Relaxed point defects in SmCB2Pt2 (P4/mmm)

Each is one defect in a periodic cell, named by the atoms that it adds and removes. Nearby atoms may have rearranged, and its site needn't be the most stable one. Unless it was free, the lattice is the bulk crystal's, which may come from another functional.

One interstitial H atom (B4C2HPt4Sm2), relaxed in r2SCAN with the lattice free:
13
Lattice="0 -7.5938 0 -3.7969 -11.3906 0 0 -26.5781 -5.5519" pbc="T T T"
Sm -0.042 -30.421 -5.506
B -1.941 -32.32 -4.094
B -1.941 -28.523 -4.094
Pt -1.96 -26.624 -2.778
Pt -1.922 -22.827 -2.778
Pt -0.042 -20.948 -2.778
H -0.042 -19.03 -2.778
Pt -0.042 -17.113 -2.778
B -1.941 -17.132 -1.462
B -1.941 -13.335 -1.462
Sm -0.042 -7.64 -0.05
C -1.941 -13.335 -0.002
C -1.941 -9.538 -0.002
